Relaxed point defects in LaCuOTe (P4/nmm)

Each is one defect in a periodic cell, named by the atoms that it adds and removes. Nearby atoms may have rearranged, and its site needn't be the most stable one. Unless it was free, the lattice is the bulk crystal's, which may come from another functional.

La in place of one Te atom (Cu16La17O16Te15, charge -2, atomic moments summing to 0.6 μB), loosely relaxed in r2SCAN:
64
Lattice="-8.3561 -8.3561 0 8.3561 -8.3561 0 0 -8.3561 9.3783" pbc="T T T"
Cu 3.156 -11.467 0.041
Cu -1.154 -3.212 0.04
Cu 5.227 -9.56 0.103
Cu -3.075 -9.498 0.096
Cu -5.307 -7.41 0.086
Cu 5.172 -5.496 0.079
Cu -7.326 -9.048 0.186
Cu 1.012 -8.342 0.381
Te -0.994 -13.619 1.575
Te 3.151 -13.588 1.609
Te -5.198 -9.46 1.689
Te -1.001 -9.432 1.666
Te 3.157 -9.438 1.711
Te 7.286 -9.398 1.724
Te -1.023 -5.222 1.689
Te 3.228 -5.192 1.901
La -3.008 -11.577 3.41
La -3.088 -7.305 3.448
La 1.08 -15.705 3.492
La -7.318 -11.513 3.513
La 1.08 -11.501 3.508
La 5.201 -11.515 3.458
La 1.086 -7.286 3.464
La -3.12 -15.673 3.57
O -5.157 -11.579 4.626
O -3.013 -9.445 4.586
O 1.076 -17.765 4.732
O 3.149 -15.711 4.688
O -7.312 -13.568 4.741
O -3.09 -13.607 4.734
O 5.261 -13.595 4.666
O -0.98 -11.5 4.683
O 3.125 -11.482 4.713
O 7.29 -11.528 4.674
O 1.068 -9.386 4.675
O 5.175 -9.425 4.708
O -1.026 -7.3 4.683
O -5.225 -15.672 4.751
O 1.078 -13.666 4.799
O -0.957 -15.716 4.894
La 3.335 -17.936 5.662
La -0.994 -9.386 5.839
La -1.198 -17.89 5.909
La -5.216 -13.598 5.88
La 7.305 -13.589 5.862
La -1.06 -13.522 5.933
La 3.212 -13.537 5.852
La 3.094 -9.402 5.897
La 1.294 -15.998 6.969
Te -3.149 -11.534 7.737
Te 1.112 -19.455 7.765
Te 5.005 -15.855 7.777
Te -3.235 -15.758 7.829
Te -3.159 -19.938 7.858
Te -7.418 -15.425 7.868
Te 0.989 -11.112 7.929
Cu 0.855 -13.702 8.406
Cu 2.996 -12.674 8.753
Cu -0.864 -15.256 8.85
Cu 2.735 -15.038 9.195
Cu 1.096 -21.509 9.363
Cu -0.987 -19.82 9.353
Cu 7.08 -15.795 9.373
Cu -3.005 -13.618 9.358

La in place of one Cu atom (Cu15La17O16Te16, charge +2), loosely relaxed in r2SCAN:
64
Lattice="-8.3561 -8.3561 0 8.3561 -8.3561 0 0 -8.3561 9.3783" pbc="T T T"
Cu -1.035 -11.479 0.001
Cu 1.084 -9.345 0.002
Cu 5.184 -9.337 0.007
La -5.215 -7.322 0.042
Cu 1.084 -5.283 0.004
Cu 5.165 -5.266 0.02
Cu -0.727 -7.318 0.145
Cu 0.913 -1.287 0.053
Cu 6.937 -7.304 0.174
Te 3.137 -13.195 1.588
Te -5.196 -9.76 1.599
Te -1.086 -13.554 1.662
Te -0.998 -9.413 1.673
Te 7.276 -9.417 1.658
Te 3.135 -9.336 1.679
Te 3.123 -5.275 1.686
Te -1.006 -5.209 1.66
La -3.134 -15.665 3.53
La 1.027 -15.666 3.528
La -7.317 -11.524 3.536
La -3.119 -11.526 3.538
La 1.041 -11.448 3.531
La 5.236 -11.449 3.529
La -3.103 -7.308 3.533
La 1.05 -7.31 3.537
O 3.132 -15.664 4.629
O 1.062 -13.573 4.645
O 1.06 -17.756 4.65
O -3.129 -17.741 4.724
O -5.223 -15.666 4.739
O -1.021 -15.665 4.667
O -7.311 -13.59 4.728
O -3.128 -13.592 4.727
O 5.211 -13.574 4.657
O -5.222 -11.51 4.709
O -1.042 -11.488 4.689
O 3.135 -11.463 4.703
O 7.309 -11.486 4.689
O -3.144 -9.397 4.661
O 1.047 -9.384 4.726
O -1.071 -7.308 4.685
La -1.011 -17.76 5.849
La 3.133 -17.75 5.846
La -1.006 -13.571 5.847
La 3.133 -13.578 5.844
La -5.224 -13.559 5.857
La 7.275 -13.564 5.858
La -1.08 -9.41 5.855
La 3.134 -9.417 5.855
Te -3.108 -19.879 7.725
Te 1.016 -19.803 7.708
Te -2.832 -15.654 7.728
Te 1.089 -15.668 7.686
Te 5.159 -15.656 7.69
Te 1.013 -11.538 7.701
Te -3.101 -11.441 7.71
Te -7.631 -15.677 7.77
Cu 3.136 -19.412 9.138
Cu 3.12 -11.89 9.155
Cu -2.9 -17.883 9.337
Cu 0.866 -21.763 9.374
Cu 3.118 -15.657 9.371
Cu -2.944 -13.405 9.362
Cu -1.042 -11.491 9.375

La in place of one Cu atom (Cu15La17O16Te16, charge +1, atomic moments summing to 0.5 μB), loosely relaxed in r2SCAN:
64
Lattice="-8.3561 -8.3561 0 8.3561 -8.3561 0 0 -8.3561 9.3783" pbc="T T T"
Cu -2.933 -9.553 0.001
Cu 5.174 -9.319 0.012
Cu 5.151 -5.289 0.007
Cu -2.97 -5.034 0.011
Cu 0.902 -1.286 0.045
La -5.241 -7.305 0.075
Cu -0.674 -7.322 0.146
Cu 6.928 -7.292 0.182
Te 3.125 -13.151 1.555
Te -5.212 -9.834 1.57
Te -0.992 -5.207 1.647
Te -1.092 -13.546 1.661
Te -0.982 -9.415 1.664
Te 7.272 -9.415 1.657
Te 3.14 -9.314 1.689
Te 3.122 -5.305 1.685
La -3.136 -15.665 3.537
La 1.079 -15.661 3.479
La -7.307 -11.527 3.545
La -3.126 -11.53 3.548
La 1.052 -11.445 3.542
La 5.227 -11.446 3.531
La -3.147 -7.305 3.483
La 1.056 -7.309 3.544
O 1.069 -17.754 4.638
O -1.01 -15.664 4.64
O 3.133 -15.662 4.628
O 1.069 -13.571 4.64
O 5.206 -13.578 4.642
O -3.148 -9.39 4.646
O -1.083 -7.305 4.648
O -3.135 -17.737 4.73
O -7.307 -13.596 4.736
O -3.135 -13.597 4.737
O -5.222 -11.524 4.728
O -1.043 -11.484 4.686
O 7.308 -11.486 4.68
O 3.137 -11.448 4.722
O 1.052 -9.376 4.735
O -5.222 -15.665 4.766
La -1.005 -17.751 5.829
La 3.135 -17.748 5.841
La -1.002 -13.578 5.831
La 3.134 -13.577 5.84
La 7.267 -13.572 5.838
La -1.086 -9.394 5.839
La -5.224 -13.577 5.891
La 3.136 -9.397 5.89
Te -3.112 -19.884 7.726
Te 1.018 -19.791 7.707
Te 1.121 -15.678 7.657
Te 5.144 -15.662 7.678
Te 1.01 -11.543 7.701
Te -3.105 -11.434 7.714
Te -7.677 -15.665 7.809
Te -2.778 -15.657 7.793
Cu 3.14 -19.434 9.172
Cu 3.113 -11.891 9.169
Cu 0.864 -21.741 9.374
Cu -1.043 -19.839 9.375
Cu 1.118 -17.685 9.377
Cu 3.124 -15.668 9.363
Cu 1.109 -13.67 9.36
Cu -1.049 -11.488 9.375

Cu in place of one O atom (Cu17La16O15Te16, charge +1), relaxed in r2SCAN:
64
Lattice="-8.3561 -8.3561 0 8.3561 -8.3561 0 0 -8.3561 9.3783" pbc="T T T"
Cu 1.106 -13.615 0.05
Cu 3.166 -11.543 0
Cu -5.19 -11.422 -0.001
Cu -0.985 -11.375 0.027
Cu -1.191 -7.304 0.013
Cu 3.169 -7.307 0.001
Cu 1.004 -5.179 0.001
Cu -0.997 -3.273 0.03
Cu -7.24 -9.351 0.068
Cu -3.161 -9.3 0.069
Cu -3.174 -5.323 0.073
Te -1.094 -13.537 1.544
Te 7.27 -9.446 1.541
Te 3.111 -9.416 1.605
Te 3.115 -5.201 1.597
Te 3.136 -13.605 1.696
Te -5.209 -9.367 1.7
Te -1.046 -9.353 1.657
Te -1.06 -5.274 1.673
La 0.834 -15.669 3.16
La -3.157 -15.67 3.446
La -7.304 -11.478 3.509
La -3.114 -11.51 3.496
La 1.052 -11.502 3.506
La 5.239 -11.473 3.494
La 1.024 -7.312 3.502
La -3.157 -7.314 3.622
O -1.036 -15.67 4.573
O 1.083 -17.76 4.689
O -3.117 -17.736 4.657
O -3.115 -13.604 4.659
O 1.085 -13.578 4.685
O 5.189 -13.556 4.735
O -5.205 -11.565 4.687
O -1.037 -11.503 4.676
O 7.317 -11.48 4.674
O 3.15 -11.416 4.686
O -3.164 -9.429 4.737
O 1.039 -9.396 4.693
O -1.069 -7.314 4.72
O 3.128 -7.312 4.658
O 1.038 -5.23 4.695
Cu 2.291 -15.669 5.416
La -1.006 -17.733 5.813
La -1.001 -13.607 5.813
La -5.212 -13.632 5.865
La 7.315 -13.564 5.874
La -1.038 -9.42 5.877
La 3.143 -9.35 5.863
La 3.195 -18.073 6.061
La 3.194 -13.262 6.061
Te -3.156 -15.667 7.717
Te 5.171 -15.674 7.666
Te 1.051 -19.9 7.779
Te -3.073 -19.76 7.802
Te -7.337 -15.666 7.765
Te 1.034 -15.664 7.784
Te -3.076 -11.574 7.809
Te 1.046 -11.431 7.79
Cu 5.147 -17.724 9.327
Cu 7.215 -15.657 9.332
Cu 5.137 -13.61 9.293
Cu 1.02 -17.795 9.362
Cu -5.245 -15.664 9.375

Cu in place of one O atom (Cu17La16O15Te16, charge -1), loosely relaxed in r2SCAN:
64
Lattice="-8.3561 -8.3561 0 8.3561 -8.3561 0 0 -8.3561 9.3783" pbc="T T T"
Cu -5.18 -11.268 -0.001
Cu 7.139 -7.31 0.011
Cu -3.256 -5.183 0.05
Cu -1.084 -3.181 0.002
Cu 1.169 -13.655 0.14
Cu -3.241 -9.433 0.062
Cu -7.186 -9.348 0.143
Cu -5.253 -7.316 0.073
Te 3.126 -9.429 1.538
Te 3.138 -5.193 1.538
Te -1.084 -13.53 1.589
Te -1.031 -9.388 1.605
Te 7.268 -9.445 1.593
Te -1.038 -5.229 1.606
Te 3.164 -13.632 1.798
Te -5.19 -9.345 1.802
La 0.815 -15.672 3.252
La -2.972 -7.31 3.404
La -3.166 -15.668 3.48
La -7.299 -11.484 3.508
La -3.137 -11.483 3.519
La 1.056 -11.494 3.511
La 5.221 -11.495 3.518
La 1.075 -7.311 3.487
Cu 3.034 -15.675 4.638
O 1.032 -17.802 4.693
O -3.145 -17.74 4.692
O -1.1 -15.668 4.652
O -7.291 -13.587 4.686
O -3.143 -13.596 4.693
O 5.261 -13.566 4.69
O 1.029 -13.54 4.682
O -5.218 -11.544 4.698
O -1.039 -11.49 4.676
O 7.319 -11.49 4.676
O 3.138 -11.433 4.691
O -3.094 -9.414 4.694
O 1.065 -9.392 4.686
O -0.975 -7.313 4.691
O 3.128 -7.311 4.685
La -1.032 -17.749 5.845
La -1.031 -13.584 5.844
La -5.22 -13.607 5.893
La 7.312 -13.578 5.86
La -1.042 -9.405 5.863
La 3.135 -9.373 5.894
La 3.126 -17.938 6.041
La 3.124 -13.402 6.025
Te 1.094 -15.667 7.575
Te 5.191 -15.675 7.614
Te -3.1 -19.832 7.736
Te -3.105 -11.497 7.736
Te 1.03 -19.883 7.815
Te -7.339 -15.674 7.816
Te -3.111 -15.667 7.839
Te 1.033 -11.465 7.822
Cu 5.202 -17.669 9.299
Cu 1.028 -17.621 9.307
Cu -0.813 -15.657 9.343
Cu 3.114 -15.666 9.299
Cu 1.04 -13.723 9.32
Cu 5.211 -13.678 9.285
Cu 3.166 -20.063 9.373
Cu -1.084 -19.789 9.373

Cu in place of one Te atom (Cu17La16O16Te15, charge +1), loosely relaxed in r2SCAN:
64
Lattice="-8.3561 -8.3561 0 8.3561 -8.3561 0 0 -8.3561 9.3783" pbc="T T T"
Cu 1.071 -13.518 0.009
Cu -1.067 -11.567 0.001
Cu -3.213 -9.435 0.025
Cu 5.32 -9.417 0.009
Cu 7.216 -7.307 0
Cu -3.223 -5.214 0.001
Te -1.019 -9.377 1.538
Te 3.114 -9.393 1.522
Te -1.027 -5.241 1.534
Te 3.121 -5.234 1.521
Te -1.031 -13.587 1.651
Te 3.131 -13.595 1.663
Te -5.233 -9.387 1.658
Te 7.333 -9.388 1.651
La -3.134 -15.669 3.514
La 1.048 -15.672 3.535
La -7.304 -11.488 3.515
La -3.136 -11.492 3.494
La 1.05 -11.487 3.519
La 5.224 -11.484 3.494
La -3.135 -7.312 3.513
La 1.049 -7.315 3.5
O 1.047 -17.75 4.742
O -1.035 -15.667 4.738
O 3.121 -15.666 4.747
O -3.141 -13.58 4.681
O 1.05 -13.589 4.738
O 5.231 -13.572 4.671
O -5.218 -11.505 4.684
O -1.049 -11.479 4.675
O 3.14 -11.474 4.68
O 7.309 -11.498 4.676
O -3.127 -9.407 4.673
O 1.045 -9.399 4.691
O 5.214 -9.4 4.681
O -1.049 -7.31 4.688
O 3.129 -7.31 4.682
O 1.048 -5.226 4.689
La -1.063 -17.777 5.871
La 3.146 -17.776 5.873
La -5.222 -13.585 5.876
La -1.06 -13.557 5.871
La 3.149 -13.556 5.874
La 7.312 -13.58 5.869
La -1.046 -9.397 5.867
La 3.13 -9.396 5.872
Te -3.134 -19.844 7.744
Te -3.132 -11.491 7.741
Te 1.054 -19.772 7.787
Te -7.322 -15.666 7.814
Te -3.048 -15.68 7.771
Te 5.139 -15.67 7.757
Te 1.039 -11.564 7.772
Cu 1.067 -15.652 7.851
Cu 1.036 -17.579 9.273
Cu -0.868 -15.661 9.286
Cu 2.994 -15.67 9.296
Cu 1.036 -13.733 9.285
Cu -3.039 -21.917 9.371
Cu 3.174 -19.946 9.369
Cu -5.212 -19.747 9.36
Cu -5.154 -15.668 9.369
Cu -1.072 -11.409 9.373
Cu 1.062 -9.468 9.372

Cu in place of one Te atom (Cu17La16O16Te15, charge -1), loosely relaxed in r2SCAN:
64
Lattice="-8.3561 -8.3561 0 8.3561 -8.3561 0 0 -8.3561 9.3783" pbc="T T T"
Cu 1.07 -13.423 0.004
Cu 7.164 -7.298 0.003
Cu 1.054 -8.566 0.365
Cu 1.051 -6.075 0.373
Te -1.04 -13.586 1.634
Te 3.151 -13.594 1.637
Te -1.082 -9.463 1.587
Te 3.199 -9.46 1.597
Te -5.212 -9.384 1.639
Te 7.324 -9.39 1.625
Te -1.076 -5.169 1.591
Te 3.189 -5.16 1.593
La -3.171 -15.671 3.49
La 1.048 -15.67 3.535
La -7.3 -11.513 3.47
La -3.13 -11.491 3.54
La 1.056 -11.473 3.473
La 5.23 -11.496 3.538
La -3.1 -7.313 3.511
La 1.048 -7.313 3.483
O 1.049 -17.8 4.598
O -1.088 -15.67 4.583
O 3.171 -15.669 4.638
O 1.05 -13.54 4.598
O -1.028 -19.848 4.691
O -3.145 -17.757 4.704
O -3.148 -13.585 4.705
O 5.237 -13.585 4.714
O -5.233 -11.49 4.707
O -1.03 -11.489 4.692
O 3.127 -11.492 4.704
O -3.12 -9.4 4.713
O 1.049 -9.4 4.677
O -1.026 -7.312 4.713
O 3.109 -7.313 4.701
O 1.049 -5.227 4.681
La -0.99 -17.702 5.857
La 3.075 -17.713 5.865
La -5.239 -13.569 5.879
La -0.991 -13.636 5.853
La 3.075 -13.623 5.864
La 7.331 -13.556 5.879
La -1.025 -9.423 5.879
La 3.118 -9.415 5.877
Cu 0.984 -15.667 7.593
Te -3.135 -19.831 7.706
Te -3.061 -15.656 7.728
Te 5.139 -15.658 7.726
Te -3.124 -11.489 7.708
Te 1.051 -19.704 7.793
Te -7.327 -15.663 7.846
Te 1.049 -11.638 7.783
Cu 3.061 -15.674 9.243
Cu -3.069 -21.908 9.345
Cu -1.075 -19.968 9.318
Cu 3.176 -19.948 9.332
Cu -5.194 -19.732 9.326
Cu 5.308 -17.752 9.342
Cu -1.009 -15.677 9.307
Cu -1.058 -11.382 9.324
Cu -3.198 -17.733 9.353
Cu -5.122 -15.667 9.366
Cu -3.19 -13.575 9.357
Cu 1.073 -9.554 9.367

Cu in place of one Te atom (Cu17La16O16Te15, charge -3), loosely relaxed in r2SCAN:
64
Lattice="-8.3561 -8.3561 0 8.3561 -8.3561 0 0 -8.3561 9.3783" pbc="T T T"
Cu -3.101 -13.543 0.019
Cu 1.078 -13.506 0.013
Cu -1.126 -11.532 0.012
Cu -3.113 -5.196 0.017
Cu 1.061 -1.122 0.013
Cu -0.974 -15.64 0.108
Cu -5.264 -7.299 0.08
Cu 1.064 -8.524 0.197
Cu 1.091 -6.101 0.198
Te -1.088 -9.43 1.632
Te 3.172 -9.446 1.606
Te 7.307 -9.405 1.641
Te -1.073 -5.182 1.632
Te 3.173 -5.181 1.608
Te -1.025 -13.562 1.669
Te 3.144 -13.585 1.673
Te -5.216 -9.391 1.661
La 1.051 -7.31 3.429
La -3.187 -15.67 3.477
La -7.309 -11.49 3.514
La 1.049 -11.49 3.517
La -3.069 -7.312 3.497
La 1.041 -15.669 3.617
La -3.125 -11.487 3.588
La 5.233 -11.5 3.586
O 1.041 -17.8 4.646
O -1.128 -15.667 4.587
O 3.206 -15.668 4.614
O 1.041 -13.538 4.647
O -1.033 -19.839 4.738
O -3.155 -17.748 4.72
O -3.155 -13.593 4.721
O 5.253 -13.602 4.746
O -5.237 -11.486 4.736
O -1.034 -11.498 4.738
O 3.121 -11.498 4.738
O -3.102 -9.382 4.741
O 1.05 -9.391 4.671
O -0.998 -7.312 4.681
O 3.098 -7.311 4.675
O 1.051 -5.232 4.672
La 3.087 -17.653 5.926
La -1.012 -17.646 5.929
La -1.011 -13.69 5.932
La 3.084 -13.688 5.931
La -5.247 -13.571 5.869
La 7.338 -13.57 5.876
La -1.02 -9.411 5.877
La 3.11 -9.41 5.869
Cu 0.996 -15.679 7.378
Te -3.151 -19.85 7.721
Te -3.146 -11.503 7.712
Te 1.031 -19.724 7.843
Te -7.302 -15.667 7.804
Te -3.273 -15.66 7.773
Te 5.404 -15.659 7.784
Te 1.033 -11.605 7.825
Cu 3.013 -15.688 8.655
Cu -0.93 -15.641 8.822
Cu 3.176 -19.944 9.368
Cu -5.202 -19.754 9.377
Cu -3.125 -17.79 9.364
Cu 5.225 -17.795 9.356
Cu -1.12 -11.445 9.364

Cu in place of one Te atom (Cu17La16O16Te15, charge -2, atomic moments summing to 0.5 μB), loosely relaxed in r2SCAN:
64
Lattice="-8.3561 -8.3561 0 8.3561 -8.3561 0 0 -8.3561 9.3783" pbc="T T T"
Cu -5.18 -7.321 0.024
Cu 7.263 -7.314 0.05
Cu 1.054 -1.152 0.014
Cu 1.059 -8.557 0.278
Cu 1.056 -6.083 0.276
Te -1.081 -9.44 1.586
Te 3.193 -9.447 1.586
Te -1.072 -5.178 1.587
Te 3.178 -5.173 1.593
Te -1.03 -13.588 1.654
Te 3.133 -13.602 1.658
Te -5.222 -9.385 1.664
Te 7.32 -9.397 1.662
La 1.052 -7.314 3.448
La -3.181 -15.671 3.493
La -7.305 -11.497 3.499
La 1.052 -11.484 3.499
La -3.086 -7.314 3.504
La 1.044 -15.672 3.583
La -3.127 -11.488 3.56
La 5.228 -11.496 3.56
O 1.045 -17.8 4.632
O -1.109 -15.669 4.594
O 3.19 -15.669 4.637
O 1.046 -13.541 4.63
O -1.033 -19.844 4.716
O -3.15 -17.756 4.716
O -3.15 -13.585 4.716
O 5.246 -13.593 4.727
O -5.232 -11.481 4.722
O -1.032 -11.494 4.718
O 3.124 -11.5 4.723
O -3.111 -9.391 4.728
O 1.05 -9.396 4.666
O -1.01 -7.312 4.686
O 3.099 -7.312 4.686
O 1.05 -5.231 4.664
La -1.001 -17.673 5.904
La 3.078 -17.68 5.911
La -0.999 -13.665 5.903
La 3.079 -13.655 5.91
La -5.245 -13.565 5.87
La 7.338 -13.565 5.874
La -1.019 -9.415 5.874
La 3.112 -9.414 5.868
Cu 1.003 -15.673 7.479
Te -3.142 -19.835 7.729
Te -3.188 -15.661 7.732
Te 5.284 -15.654 7.734
Te -3.124 -11.487 7.732
Te 1.045 -19.724 7.812
Te -7.318 -15.669 7.826
Te 1.048 -11.607 7.801
Cu 3.019 -15.667 8.938
Cu -0.956 -15.665 9.029
Cu -3.072 -21.921 9.37
Cu 1.064 -21.821 9.375
Cu -1.086 -19.955 9.356
Cu 3.175 -19.962 9.358
Cu -5.206 -19.727 9.361
Cu -3.187 -17.738 9.367
Cu 5.298 -17.743 9.362
Cu -3.186 -13.582 9.377
Cu -1.061 -11.377 9.354

Cu in place of one Te atom (Cu17La16O16Te15, charge -4, atomic moments summing to 0.5 μB), loosely relaxed in r2SCAN:
64
Lattice="-8.3561 -8.3561 0 8.3561 -8.3561 0 0 -8.3561 9.3783" pbc="T T T"
Cu -3.122 -13.534 0.025
Cu 3.166 -11.576 0.006
Cu -1.1 -11.54 0.008
Cu 1.052 -8.55 0.045
Cu 1.086 -6.063 0.034
Cu -3.113 -5.186 0.027
Cu -0.895 -15.683 0.108
Cu 1.075 -13.59 0.062
Cu -7.283 -9.398 0.064
Cu -5.318 -7.287 0.109
Te -1.069 -9.442 1.632
Te 3.15 -9.444 1.615
Te -1.064 -5.175 1.643
Te 3.141 -5.172 1.607
Te -1.038 -13.581 1.673
Te 3.146 -13.577 1.701
Te -5.204 -9.393 1.68
Te 7.308 -9.414 1.671
La 1.046 -7.312 3.405
La -3.167 -15.67 3.509
La -7.308 -11.489 3.518
La 1.049 -11.487 3.517
La -3.091 -7.31 3.52
La 1.041 -15.667 3.642
La -3.128 -11.487 3.613
La 5.229 -11.493 3.622
O -1.123 -15.669 4.621
O 3.206 -15.668 4.64
O -1.028 -19.853 4.749
O 1.044 -17.812 4.654
O -3.151 -17.742 4.742
O -3.153 -13.592 4.734
O 1.045 -13.522 4.652
O -5.241 -11.496 4.742
O -1.03 -11.479 4.742
O 3.113 -11.484 4.746
O -3.109 -9.382 4.748
O 1.046 -9.381 4.656
O -1.004 -7.312 4.671
O 3.096 -7.312 4.658
O 1.046 -5.242 4.655
O 5.248 -13.6 4.753
La -5.247 -13.579 5.86
La 7.336 -13.581 5.874
La -1.024 -9.4 5.874
La 3.11 -9.4 5.862
La -0.983 -17.659 5.975
La 3.064 -17.663 5.972
La -0.986 -13.674 5.968
La 3.061 -13.677 5.976
Cu 1.012 -15.671 7.305
Te -3.143 -19.846 7.723
Te -3.144 -11.503 7.719
Te 1.038 -19.848 7.821
Te -7.291 -15.67 7.76
Te -3.3 -15.659 7.792
Te 5.417 -15.664 7.808
Te 1.03 -11.486 7.805
Cu 2.998 -15.702 8.57
Cu -0.919 -15.629 8.702
Cu -5.215 -19.753 9.359
Cu -3.116 -17.793 9.365
Cu 5.219 -17.814 9.373
Cu -1.092 -11.441 9.373

Cu in place of one La atom (Cu17La15O16Te16, charge -2), loosely relaxed in r2SCAN:
64
Lattice="-8.3561 -8.3561 0 8.3561 -8.3561 0 0 -8.3561 9.3783" pbc="T T T"
Cu -5.167 -11.379 0.043
Cu 5.304 -9.466 0.006
Cu -7.298 -9.352 0.041
Cu -3.223 -9.432 0.032
Cu -3.242 -5.162 0.005
Cu -1.1 -3.033 0.032
Te -1.053 -9.417 1.572
Te 3.141 -9.418 1.559
Te -1.066 -5.224 1.558
Te 3.149 -5.224 1.557
Te -1.003 -13.604 1.652
Te 3.088 -13.61 1.658
Te -5.257 -9.338 1.673
Te 7.343 -9.345 1.654
La 5.226 -11.486 3.447
La -3.072 -15.663 3.487
La -3.13 -11.49 3.452
La 1.049 -11.547 3.483
La -7.31 -11.424 3.479
La -3.188 -7.305 3.486
La 1.047 -7.306 3.46
O -3.141 -13.563 4.646
O -5.211 -11.499 4.639
O -1.057 -11.478 4.639
O 3.146 -11.476 4.644
O 7.296 -11.498 4.636
O -3.117 -9.413 4.644
O 1.048 -9.395 4.641
O 5.212 -9.411 4.641
O -1.041 -7.309 4.643
O 3.126 -7.31 4.638
O 1.046 -5.221 4.639
Cu 1.064 -15.647 4.657
O 5.235 -13.558 4.65
O 1.046 -17.849 4.775
O -1.141 -15.663 4.776
O 3.235 -15.662 4.78
O 1.048 -13.476 4.783
La -1.038 -17.745 5.83
La 3.127 -17.748 5.832
La -5.221 -13.573 5.808
La -1.039 -13.584 5.84
La 3.128 -13.58 5.844
La 7.307 -13.57 5.808
La -1.049 -9.405 5.808
La 3.135 -9.401 5.81
Te 1.045 -19.891 7.74
Te -3.139 -19.825 7.703
Te -7.31 -15.677 7.688
Te 1.034 -15.695 7.718
Te -3.122 -11.488 7.688
Te -3.183 -15.659 7.757
Te 5.264 -15.668 7.759
Te 1.05 -11.464 7.795
Cu 1.031 -17.805 9.347
Cu -1.066 -15.695 9.317
Cu 3.131 -15.687 9.306
Cu -0.982 -23.991 9.362
Cu 1.046 -21.977 9.355
Cu -3.033 -21.884 9.374
Cu 3.193 -19.954 9.355
Cu -1.1 -19.941 9.362
Cu -5.283 -15.641 9.37
Cu 1.032 -13.628 9.353
